Relaxed structures: P63/mmc TaS2(0001) on Fm-3m ZrB12(111)

9 cells of TaS2(0001) on 4 of ZrB12(111), with [1-210] along [10-1]; the film is strained by +4.8% and +4.8% in the plane and −1.8% along its normal. The learned potential PET-MAD placed the film on the substrate, for up to three pairs of terminations. DFT then relaxed up to 6 Å on each side of the interface, with the rest of the substrate held and the rest of the film rigid, and the same atoms of each slab alone.

The interface (144 B, 36 S, 18 Ta and 12 Zr atoms), relaxed in r2SCAN+rVV10:
210
Lattice="10.4484 0 0 -5.2242 9.0486 0 0 0 35.84" pbc="T T F"
B 0.62 1.372 6.766
B 5.844 1.372 6.766
B -1.135 4.42 6.776
B 4.089 4.42 6.776
B -1.993 5.896 6.766
B 3.232 5.896 6.766
B -3.747 8.944 6.776
B 1.477 8.944 6.776
B 3.256 2.884 7.032
B 8.48 2.884 7.032
B 0.643 7.408 7.032
B 5.868 7.408 7.032
B 4.1 1.421 7.068
B 9.324 1.421 7.068
B 1.528 2.794 7.057
B 6.753 2.794 7.057
B 0.542 4.482 7.096
B 5.766 4.482 7.096
B 1.488 5.946 7.068
B 6.712 5.946 7.068
B -1.084 7.318 7.057
B 4.141 7.318 7.057
B -2.07 9.007 7.096
B 3.154 9.007 7.096
B 0.066 1.998 8.375
B 5.291 1.998 8.375
B -0.847 3.58 8.365
B 4.378 3.58 8.365
B -2.546 6.522 8.375
B 2.679 6.522 8.375
B -3.459 8.104 8.365
B 1.766 8.104 8.365
B 0.879 3.52 8.491
B 6.103 3.52 8.491
B -1.733 8.044 8.491
B 3.491 8.044 8.491
Zr 2.563 1.488 9.21
Zr 7.787 1.488 9.21
Zr -0.049 6.012 9.21
Zr 5.175 6.012 9.21
B 0.014 1.029 9.782
B 5.238 1.029 9.782
B -1.711 4.023 9.777
B 1.744 4.021 9.822
B 3.513 4.023 9.777
B 6.968 4.021 9.822
B -2.598 5.554 9.782
B 2.626 5.554 9.782
B -4.323 8.547 9.777
B -0.868 8.545 9.822
B 0.901 8.547 9.777
B 4.356 8.545 9.822
B 1.772 0 11.246
B 3.452 0 11.246
B 6.997 0 11.246
B 8.676 0 11.246
B -0.886 1.535 11.246
B 0.886 1.535 11.246
B 4.338 1.535 11.246
B 6.111 1.535 11.246
B -1.726 2.989 11.246
B 1.726 2.989 11.246
B 3.498 2.989 11.246
B 6.95 2.989 11.246
B -0.84 4.524 11.246
B 0.84 4.524 11.246
B 4.385 4.524 11.246
B 6.064 4.524 11.246
B -3.498 6.059 11.246
B -1.726 6.059 11.246
B 1.726 6.059 11.246
B 3.498 6.059 11.246
B -4.338 7.514 11.246
B -0.886 7.514 11.246
B 0.886 7.514 11.246
B 4.338 7.514 11.246
B 0.886 0.512 12.693
B 4.338 0.512 12.693
B 6.11 0.512 12.693
B 9.562 0.512 12.693
B 2.612 3.501 12.693
B 7.836 3.501 12.693
B -1.726 5.036 12.693
B 1.726 5.036 12.693
B 3.498 5.036 12.693
B 6.95 5.036 12.693
B 0 8.025 12.693
B 5.224 8.025 12.693
Zr 0 3.016 13.379
Zr 5.224 3.016 13.379
Zr -2.612 7.54 13.379
Zr 2.612 7.54 13.379
B 1.731 0.997 14.041
B 2.611 2.522 14.04
B 4.327 5.53 14.03
B 6.1 5.523 14.01
B 5.206 7.057 14.031
B 3.51 0.988 14.07
B 6.956 0.983 14.092
B 8.726 0.996 14.07
B 7.851 2.528 14.084
B -0.881 5.503 14.083
B 0.886 5.515 14.069
B 0.012 7.051 14.09
B 4.311 4.48 15.431
B 6.091 4.491 15.428
B -3.467 6.036 15.435
B -4.343 7.589 15.438
B -0.865 1.51 15.547
B 0.827 1.504 15.468
B 4.402 1.491 15.532
B 1.714 3.046 15.464
B 3.484 3.015 15.489
B 6.934 3.031 15.516
B 0.865 4.51 15.542
B -1.776 6.035 15.521
B 1.755 6.034 15.525
B 3.437 6.026 15.48
B 4.328 7.576 15.481
B -3.489 9.039 15.486
B -1.711 9.002 15.526
B 3.482 9.028 15.522
B 6.074 1.494 15.567
B -1.754 3.052 15.572
B -0.915 4.505 15.565
B -0.88 7.551 15.563
B 0.884 7.565 15.57
B 1.72 9.013 15.565
B 1.816 1.969 16.849
B 5.177 5.076 16.823
B 6.024 6.542 16.83
B 4.303 6.561 16.897
B 2.641 0.46 16.975
B 7.84 0.461 17.045
B 3.533 2 16.977
B 0.905 6.542 17.047
B 6.945 2.033 17.062
B 8.696 2.024 17.063
B -0.027 5.021 17.06
B -0.904 6.536 17.063
Zr 2.652 4.5 17.415
Zr 7.683 4.595 17.374
Zr -5.194 9.008 17.416
Zr 5.2 0.004 17.503
B 0.889 2.489 18.016
B 5.174 4.019 18.012
B -3.508 7.08 18.015
B -0.691 2.38 18.312
B 4.273 2.648 18.345
B 0.173 3.916 18.299
B 3.611 6.949 18.341
B -2.779 8.548 18.342
B 6.064 2.66 18.381
B 1.849 6.934 18.42
B -1.886 6.989 18.382
B 2.74 8.493 18.412
S 1.674 0.088 20.016
S 3.373 3.027 20.014
S -0.554 3.351 20.039
S 4.659 6.361 19.982
S 4.976 0.143 20.213
S 8.262 0.128 20.177
S 6.596 3.034 20.163
S -1.94 6.345 20.165
S 1.399 6.348 20.184
Ta -0.276 1.208 21.482
Ta 1.431 4.162 21.493
Ta -2.162 4.265 21.585
Ta 4.909 4.253 21.561
Ta -3.836 7.195 21.565
Ta 3.219 1.154 21.67
Ta 3.13 7.24 21.745
Ta 6.63 1.148 21.763
Ta -0.295 7.258 21.767
S -0.333 3.207 22.949
S 1.378 0.178 22.992
S 3.153 3.239 22.994
S 8.494 0.255 23.106
S 6.601 3.244 23.092
S 1.411 6.092 23.111
S -2.122 6.232 23.096
S 4.896 6.222 23.067
S 4.878 0.204 23.232
S 1.411 2.2 26.008
S 4.894 2.2 26.008
S 8.376 2.2 26.008
S -0.331 5.216 26.008
S 3.152 5.216 26.008
S 6.635 5.216 26.008
S -2.072 8.233 26.008
S 1.411 8.233 26.008
S 4.893 8.233 26.008
Ta -0.327 1.193 27.504
Ta 3.156 1.193 27.504
Ta 6.638 1.193 27.504
Ta -2.068 4.209 27.504
Ta 1.414 4.209 27.504
Ta 4.897 4.209 27.504
Ta -3.81 7.225 27.504
Ta -0.327 7.225 27.504
Ta 3.156 7.225 27.504
S 1.416 2.193 29.012
S 4.898 2.193 29.012
S 8.381 2.193 29.012
S -0.326 5.21 29.012
S 3.157 5.21 29.012
S 6.64 5.21 29.012
S -2.067 8.226 29.012
S 1.416 8.226 29.012
S 4.898 8.226 29.012

The strained slab of P63/mmc TaS2(0001) alone (36 S and 18 Ta atoms), relaxed in r2SCAN+rVV10:
54
Lattice="10.4484 0 0 -5.2242 9.0486 0 0 0 22.4" pbc="T T F"
S 1.415 0.184 6.684
S 4.897 0.184 6.684
S 8.38 0.184 6.684
S -0.327 3.2 6.684
S 3.156 3.2 6.684
S 6.639 3.2 6.684
S -2.068 6.217 6.684
S 1.415 6.217 6.684
S 4.897 6.217 6.684
Ta -0.338 1.196 8.196
Ta 3.145 1.196 8.196
Ta 6.628 1.196 8.196
Ta -2.079 4.212 8.196
Ta 1.403 4.212 8.196
Ta 4.886 4.212 8.196
Ta -3.821 7.228 8.196
Ta -0.338 7.228 8.196
Ta 3.145 7.228 8.196
S 1.412 0.185 9.7
S 4.895 0.185 9.7
S 8.378 0.185 9.7
S -0.329 3.202 9.7
S 3.154 3.202 9.7
S 6.636 3.202 9.7
S -2.071 6.218 9.7
S 1.412 6.218 9.7
S 4.895 6.218 9.7
S 1.408 2.206 12.712
S 4.891 2.206 12.712
S 8.374 2.206 12.712
S -0.333 5.222 12.712
S 3.149 5.222 12.712
S 6.632 5.222 12.712
S -2.075 8.239 12.712
S 1.408 8.239 12.712
S 4.891 8.239 12.712
Ta -0.33 1.198 14.208
Ta 3.153 1.198 14.208
Ta 6.636 1.198 14.208
Ta -2.071 4.215 14.208
Ta 1.412 4.215 14.208
Ta 4.894 4.215 14.208
Ta -3.813 7.231 14.208
Ta -0.33 7.231 14.208
Ta 3.153 7.231 14.208
S 1.413 2.199 15.716
S 4.896 2.199 15.716
S 8.379 2.199 15.716
S -0.328 5.215 15.716
S 3.154 5.215 15.716
S 6.637 5.215 15.716
S -2.07 8.232 15.716
S 1.413 8.232 15.716
S 4.896 8.232 15.716

The interface (144 B, 36 S, 18 Ta and 12 Zr atoms), relaxed in r2SCAN+rVV10:
210
Lattice="10.4484 0 0 -5.2242 9.0486 0 0 0 35.84" pbc="T T F"
B 2.616 0.589 6.699
B 7.84 0.589 6.699
B 1.813 1.976 6.7
B 3.416 1.977 6.692
B 7.037 1.976 6.7
B 8.64 1.977 6.692
B 0.004 5.113 6.699
B 5.228 5.113 6.699
B -0.799 6.5 6.7
B 0.804 6.501 6.692
B 4.425 6.5 6.7
B 6.028 6.501 6.692
Zr 5.219 0.005 7.486
Zr 10.443 0.005 7.486
Zr 2.606 4.53 7.486
Zr 7.831 4.53 7.486
B -0.868 2.517 7.943
B 0.866 2.521 7.941
B 4.356 2.517 7.943
B 6.09 2.521 7.941
B -0.001 4.021 7.941
B 5.223 4.021 7.941
B -3.48 7.041 7.943
B -1.746 7.045 7.941
B 1.744 7.041 7.943
B 3.478 7.045 7.941
B -2.613 8.546 7.941
B 2.611 8.546 7.941
B 1.722 0.024 9.398
B 3.497 0.024 9.4
B 6.946 0.024 9.398
B 8.721 0.024 9.4
B 0.879 1.484 9.397
B 4.338 1.484 9.4
B 6.103 1.484 9.397
B 9.563 1.484 9.4
B 1.768 3.019 9.399
B 3.453 3.02 9.399
B 6.992 3.019 9.399
B 8.677 3.02 9.399
B -0.89 4.549 9.398
B 0.885 4.548 9.4
B 4.334 4.549 9.398
B 6.109 4.548 9.4
B -1.733 6.008 9.397
B 1.726 6.008 9.4
B 3.491 6.008 9.397
B 6.95 6.008 9.4
B -0.844 7.543 9.399
B 0.841 7.544 9.399
B 4.38 7.543 9.399
B 6.065 7.544 9.399
B 0 1.993 10.848
B 5.224 1.993 10.848
B -0.886 3.528 10.848
B 0.886 3.528 10.849
B 4.338 3.528 10.848
B 6.11 3.528 10.849
B -2.613 6.518 10.848
B 2.612 6.518 10.848
B -3.498 8.053 10.848
B -1.726 8.052 10.849
B 1.726 8.053 10.848
B 3.498 8.052 10.849
Zr 2.612 1.508 11.529
Zr 7.836 1.508 11.529
Zr 0 6.032 11.529
Zr 5.224 6.032 11.529
B 0 1.023 12.214
B 5.224 1.023 12.214
B -1.726 4.013 12.214
B 1.726 4.013 12.214
B 3.498 4.013 12.214
B 6.95 4.013 12.214
B -2.612 5.548 12.214
B 2.612 5.548 12.214
B -4.338 8.537 12.214
B -0.886 8.537 12.214
B 0.886 8.537 12.214
B 4.338 8.537 12.214
B 1.772 0 13.662
B 3.452 0 13.662
B 6.997 0 13.662
B 8.676 0 13.662
B -0.886 1.535 13.662
B 0.886 1.535 13.662
B 4.338 1.535 13.662
B 6.111 1.535 13.662
B -1.726 2.989 13.662
B 1.726 2.989 13.662
B 3.498 2.989 13.662
B 6.95 2.989 13.662
B -0.84 4.524 13.662
B 0.84 4.524 13.662
B 4.385 4.524 13.662
B 6.064 4.524 13.662
B -3.498 6.059 13.662
B -1.726 6.059 13.662
B 1.726 6.059 13.662
B 3.498 6.059 13.662
B -4.338 7.514 13.662
B -0.886 7.514 13.662
B 0.886 7.514 13.662
B 4.338 7.514 13.662
B 4.356 0.501 15.05
B 6.095 0.493 15.023
B 0.002 8.044 15.028
B 3.548 4.94 15.146
B 6.957 5.18 15.127
B 5.055 8.037 15.142
B 0.891 0.445 15.175
B 9.531 0.583 15.196
B 2.622 3.438 15.194
B 7.709 3.571 15.168
B 1.744 5.02 15.184
B -1.732 5.085 15.183
Zr 5.199 2.845 15.588
Zr -2.452 7.623 15.589
Zr 2.484 7.623 15.617
Zr 0.162 2.915 15.799
B 6.929 0.954 16.359
B 0.082 7.102 16.38
B 3.57 0.913 16.455
B 4.568 5.272 16.516
B 6.206 5.885 16.502
B 4.866 6.994 16.534
B 1.832 0.828 16.625
B 8.616 1.073 16.643
B 7.489 2.552 16.601
B 0.83 5.552 16.596
B 2.794 2.449 16.685
B -1.011 5.825 16.65
B 6.12 1.663 17.672
B -1.664 2.969 17.688
B -0.744 4.444 17.742
B 5.98 4.564 17.683
B 3.553 6.156 17.663
B -4.277 7.411 17.681
B -0.955 7.404 17.682
B 1.862 9.041 17.745
B 4.401 1.679 17.755
B 0.997 7.553 17.755
B -1.815 8.866 17.79
B 0.895 1.522 17.945
B -0.749 1.596 17.949
B 0.905 4.425 17.926
B 1.718 2.992 17.999
B 4.323 4.493 18.031
B -3.412 5.974 18.002
B 4.393 7.641 18.041
B 6.929 3.134 18.203
B 1.843 6.07 18.157
B -3.458 8.949 18.24
B 3.495 3.035 18.348
B -1.747 5.901 18.322
B 8.782 0.041 18.36
S 1.656 0.013 20.235
S 5.146 0.041 20.242
S 6.969 3.061 20.192
S 1.727 5.991 20.205
S 8.669 0.114 20.301
S 3.38 2.974 20.298
S -1.66 6.008 20.267
S 5.142 6.078 20.308
S -0.068 3.038 20.382
Ta 6.833 1.002 21.746
Ta 5.189 4.077 21.74
Ta -3.546 7.017 21.739
Ta 0.002 7.148 21.737
Ta 3.474 0.965 21.78
Ta -0.043 1.07 21.834
Ta -1.77 4.035 21.821
Ta 1.666 4.003 21.818
Ta 3.439 7.054 21.771
S 8.637 0.036 23.215
S 3.458 3.021 23.209
S 6.896 3.024 23.189
S -1.742 6.078 23.192
S 1.703 6.051 23.201
S -3.527 9.02 23.206
S 5.178 0.019 23.311
S 5.177 6.052 23.283
S -0.056 3.048 23.37
S 1.707 2.025 26.193
S 5.19 2.025 26.193
S 8.673 2.025 26.193
S -0.034 5.041 26.193
S 3.449 5.041 26.193
S 6.931 5.041 26.193
S -1.776 8.058 26.193
S 1.707 8.058 26.193
S 5.19 8.058 26.193
Ta -0.031 1.018 27.689
Ta 3.452 1.018 27.689
Ta 6.935 1.018 27.689
Ta -1.772 4.034 27.689
Ta 1.711 4.034 27.689
Ta 5.194 4.034 27.689
Ta -3.513 7.05 27.689
Ta -0.031 7.05 27.689
Ta 3.452 7.05 27.689
S 1.712 2.018 29.197
S 5.195 2.018 29.197
S 8.678 2.018 29.197
S -0.029 5.035 29.197
S 3.454 5.035 29.197
S 6.936 5.035 29.197
S -1.771 8.051 29.197
S 1.712 8.051 29.197
S 5.195 8.051 29.197
